Relaxed point defects in Ir2BeAl (Fm-3m)

Each is one defect in a periodic cell, named by the atoms that it adds and removes. Nearby atoms may have rearranged, and its site needn't be the most stable one. Unless it was free, the lattice is the bulk crystal's, which may come from another functional.

One interstitial H atom (Al4Be4HIr8), relaxed in r2SCAN with the lattice free:
17
Lattice="0.0269 0 -5.8262 5.838 0 -0.0269 0 -5.8453 0" pbc="T T T"
Be 2.984 -2.926 -5.8
Al 5.858 -2.926 -5.821
Al 3.013 -0.003 -5.803
Be 5.68 -0.003 -5.701
Ir 1.496 -4.389 -4.369
Ir 4.409 -4.374 -4.36
Ir 1.496 -1.463 -4.369
Ir 4.409 -1.478 -4.36
Al 2.962 -2.926 -2.934
Be 5.842 -2.926 -2.947
Al 0.022 -0.003 -2.915
Be 2.975 -0.003 -2.946
Ir 4.399 -4.388 -1.464
Ir 1.481 -4.326 -1.464
Ir 1.481 -1.526 -1.464
Ir 4.399 -1.464 -1.464
H 1.216 -0.003 -0.797
